Relaxed structures: P-3m1 MgBr2(0001) on R-3m Bi2Se3(0001)

9 cells of MgBr2(0001) on 7 of Bi2Se3(0001), with [1-210] along [41-50]; the film is strained by −4.3% and −4.3% in the plane and +3.2% along its normal. The learned potential PET-MAD placed the film on the substrate, for up to three pairs of terminations. DFT then relaxed up to 6 Å on each side of the interface, with the rest of the substrate held and the rest of the film rigid, and the same atoms of each slab alone.

The interface (42 Bi, 54 Br, 27 Mg and 63 Se atoms), relaxed in r2SCAN+rVV10:
186
Lattice="-2.0738 10.7757 0 -8.2951 -7.1838 0 0 0 60.48" pbc="T T F"
Se -8.287 -7.177 7.364
Se -6.213 -3.585 7.364
Se -8.287 0.007 7.364
Se -4.139 0.007 7.364
Se -6.213 3.599 7.364
Se -2.066 3.599 7.364
Se -4.139 7.191 7.364
Bi -8.289 -2.388 8.903
Bi -4.141 -2.388 8.903
Bi -6.215 1.204 8.903
Bi -2.067 1.204 8.903
Bi -8.289 4.795 8.903
Bi -4.141 4.795 8.903
Bi -2.067 8.387 8.903
Se -8.29 -4.786 10.839
Se -6.216 -1.194 10.839
Se -2.069 -1.194 10.839
Se -8.29 2.398 10.839
Se -4.143 2.398 10.839
Se -6.216 5.99 10.839
Se -2.069 5.99 10.839
Bi -6.221 -3.592 12.758
Bi -8.295 0 12.758
Bi -4.148 0 12.758
Bi 0 0 12.758
Bi -6.221 3.592 12.758
Bi -2.074 3.592 12.758
Bi -4.148 7.184 12.758
Se -8.295 -2.395 14.317
Se -4.148 -2.395 14.317
Se -6.221 1.197 14.317
Se -2.074 1.197 14.317
Se -8.295 4.789 14.317
Se -4.148 4.789 14.317
Se -2.074 8.381 14.317
Se -8.295 -4.789 17.064
Se -6.221 -1.197 17.064
Se -2.074 -1.197 17.064
Se -8.295 2.395 17.064
Se -4.148 2.395 17.064
Se -6.221 5.986 17.064
Se -2.074 5.986 17.064
Bi -6.221 -3.592 18.623
Bi -8.295 0 18.623
Bi -4.148 0 18.623
Bi 0 0 18.623
Bi -6.221 3.592 18.623
Bi -2.074 3.592 18.623
Bi -4.148 7.184 18.623
Se -8.295 -2.395 20.558
Se -4.148 -2.395 20.558
Se -6.221 1.197 20.558
Se -2.074 1.197 20.558
Se -8.295 4.789 20.558
Se -4.148 4.789 20.558
Se -2.074 8.381 20.558
Bi -8.295 -4.789 22.493
Bi -6.221 -1.197 22.493
Bi -2.074 -1.197 22.493
Bi -8.295 2.395 22.493
Bi -4.148 2.395 22.493
Bi -6.221 5.986 22.493
Bi -2.074 5.986 22.493
Se -6.221 -3.592 24.052
Se -8.295 0 24.052
Se -4.148 0 24.052
Se 0 0 24.052
Se -6.221 3.592 24.052
Se -2.074 3.592 24.052
Se -4.148 7.184 24.052
Se -8.295 -2.395 26.799
Se -4.148 -2.395 26.799
Se -6.221 1.197 26.799
Se -2.074 1.197 26.799
Se -8.295 4.789 26.799
Se -4.148 4.789 26.799
Se -2.074 8.381 26.799
Bi -8.295 -4.789 28.358
Bi -6.221 -1.197 28.358
Bi -2.074 -1.197 28.358
Bi -8.295 2.395 28.358
Bi -4.148 2.395 28.358
Bi -6.221 5.986 28.358
Bi -2.074 5.986 28.358
Se -6.221 -3.594 30.27
Se -8.292 0.002 30.288
Se -4.151 0 30.291
Se -0.004 0 30.288
Se -6.219 3.591 30.293
Se -2.074 3.588 30.289
Se -4.146 7.178 30.29
Bi -8.29 -2.399 32.212
Bi -4.156 -2.402 32.211
Bi -6.218 1.196 32.224
Bi -2.081 1.199 32.219
Bi -8.298 4.793 32.213
Bi -4.149 4.781 32.221
Bi -2.074 8.379 32.2
Se -2.089 -1.213 33.741
Se -8.299 2.413 33.748
Se -2.053 5.98 33.745
Se -8.301 -4.786 33.767
Se -6.218 -1.201 33.767
Se -4.149 2.391 33.778
Se -6.222 5.976 33.764
Br -6.97 -5.67 37.174
Br -4.216 -3.243 37.176
Br -7.691 -2.072 37.169
Br -1.431 -0.866 37.225
Br -4.907 0.324 37.163
Br -8.378 1.502 37.216
Br -2.137 2.725 37.163
Br -5.608 3.924 37.161
Br -2.854 6.332 37.218
Mg -6.293 -3.662 38.721
Mg -3.525 -1.26 38.746
Mg -6.981 -0.082 38.739
Mg -0.754 1.135 38.747
Mg -4.218 2.325 38.711
Mg -7.672 3.515 38.74
Mg -1.46 4.718 38.739
Mg -4.923 5.919 38.743
Mg -2.146 8.309 38.796
Br -8.362 -4.058 40.293
Br -5.603 -1.671 40.293
Br -9.051 -0.484 40.318
Br -2.839 0.74 40.294
Br -6.283 1.921 40.289
Br -9.739 3.133 40.321
Br -3.535 4.313 40.29
Br -6.989 5.519 40.292
Br -4.234 7.912 40.322
Br -6.988 -5.658 43.606
Br -4.223 -3.263 43.606
Br -7.679 -2.066 43.606
Br -1.458 -0.869 43.606
Br -4.914 0.329 43.606
Br -8.37 1.526 43.606
Br -2.149 2.723 43.606
Br -5.605 3.92 43.606
Br -2.84 6.315 43.606
Mg -6.296 -3.663 45.161
Mg -3.531 -1.268 45.161
Mg -6.988 -0.071 45.161
Mg -0.766 1.126 45.161
Mg -4.223 2.324 45.161
Mg -7.679 3.521 45.161
Mg -1.458 4.718 45.161
Mg -4.914 5.916 45.161
Mg -2.149 8.31 45.161
Br -8.369 -4.062 46.716
Br -5.604 -1.667 46.716
Br -9.061 -0.47 46.716
Br -2.839 0.727 46.716
Br -6.296 1.925 46.716
Br -9.752 3.122 46.716
Br -3.531 4.319 46.716
Br -6.987 5.517 46.716
Br -4.222 7.911 46.716
Br -6.985 -5.659 50.029
Br -4.219 -3.264 50.029
Br -7.676 -2.067 50.029
Br -1.454 -0.87 50.029
Br -4.911 0.327 50.029
Br -8.367 1.525 50.029
Br -2.146 2.722 50.029
Br -5.602 3.919 50.029
Br -2.837 6.314 50.029
Mg -6.294 -3.666 51.584
Mg -3.529 -1.271 51.584
Mg -6.985 -0.074 51.584
Mg -0.764 1.123 51.584
Mg -4.22 2.32 51.584
Mg -7.677 3.518 51.584
Mg -1.455 4.715 51.584
Mg -4.912 5.912 51.584
Mg -2.147 8.307 51.584
Br -8.366 -4.063 53.147
Br -5.601 -1.668 53.147
Br -9.058 -0.471 53.147
Br -2.836 0.726 53.147
Br -6.293 1.924 53.147
Br -9.749 3.121 53.147
Br -3.527 4.318 53.147
Br -6.984 5.515 53.147
Br -4.219 7.91 53.147

The strained slab of P-3m1 MgBr2(0001) alone (54 Br and 27 Mg atoms), relaxed in r2SCAN+rVV10:
81
Lattice="-2.0738 10.7757 0 -8.2951 -7.1838 0 0 0 30.24" pbc="T T F"
Br -6.99 -5.661 7.141
Br -4.224 -3.265 7.143
Br -7.681 -2.069 7.142
Br -1.46 -0.872 7.144
Br -4.916 0.326 7.141
Br -8.372 1.523 7.144
Br -2.15 2.721 7.142
Br -5.607 3.918 7.141
Br -2.841 6.312 7.144
Mg -6.3 -3.663 8.703
Mg -3.536 -1.267 8.705
Mg -6.991 -0.071 8.703
Mg -0.769 1.126 8.704
Mg -4.226 2.325 8.702
Mg -7.682 3.522 8.703
Mg -1.461 4.717 8.705
Mg -4.918 5.916 8.703
Mg -2.152 8.31 8.706
Br -8.371 -4.064 10.258
Br -5.608 -1.668 10.258
Br -9.063 -0.471 10.259
Br -2.842 0.727 10.258
Br -6.298 1.924 10.257
Br -9.754 3.121 10.261
Br -3.534 4.318 10.258
Br -6.989 5.515 10.258
Br -4.225 7.91 10.26
Br -6.992 -5.661 13.558
Br -4.226 -3.266 13.558
Br -7.683 -2.069 13.558
Br -1.461 -0.872 13.558
Br -4.918 0.326 13.558
Br -8.374 1.523 13.558
Br -2.153 2.72 13.558
Br -5.609 3.918 13.558
Br -2.844 6.312 13.558
Mg -6.3 -3.665 15.114
Mg -3.535 -1.271 15.114
Mg -6.991 -0.074 15.114
Mg -0.77 1.124 15.114
Mg -4.226 2.321 15.114
Mg -7.683 3.518 15.114
Mg -1.461 4.716 15.114
Mg -4.918 5.913 15.114
Mg -2.152 8.307 15.114
Br -8.373 -4.064 16.668
Br -5.608 -1.67 16.668
Br -9.064 -0.473 16.668
Br -2.843 0.725 16.668
Br -6.299 1.922 16.668
Br -9.756 3.119 16.668
Br -3.534 4.317 16.668
Br -6.991 5.514 16.668
Br -4.226 7.908 16.668
Br -6.988 -5.662 19.981
Br -4.223 -3.267 19.981
Br -7.679 -2.07 19.981
Br -1.458 -0.873 19.981
Br -4.915 0.325 19.981
Br -8.371 1.522 19.981
Br -2.15 2.719 19.981
Br -5.606 3.917 19.981
Br -2.841 6.311 19.981
Mg -6.298 -3.669 21.536
Mg -3.533 -1.274 21.536
Mg -6.989 -0.077 21.536
Mg -0.768 1.12 21.536
Mg -4.224 2.318 21.536
Mg -7.68 3.515 21.536
Mg -1.459 4.712 21.536
Mg -4.915 5.909 21.536
Mg -2.15 8.304 21.536
Br -8.37 -4.066 23.099
Br -5.605 -1.671 23.099
Br -9.061 -0.474 23.099
Br -2.84 0.723 23.099
Br -6.296 1.921 23.099
Br -9.752 3.118 23.099
Br -3.531 4.315 23.099
Br -6.987 5.513 23.099
Br -4.223 7.907 23.099
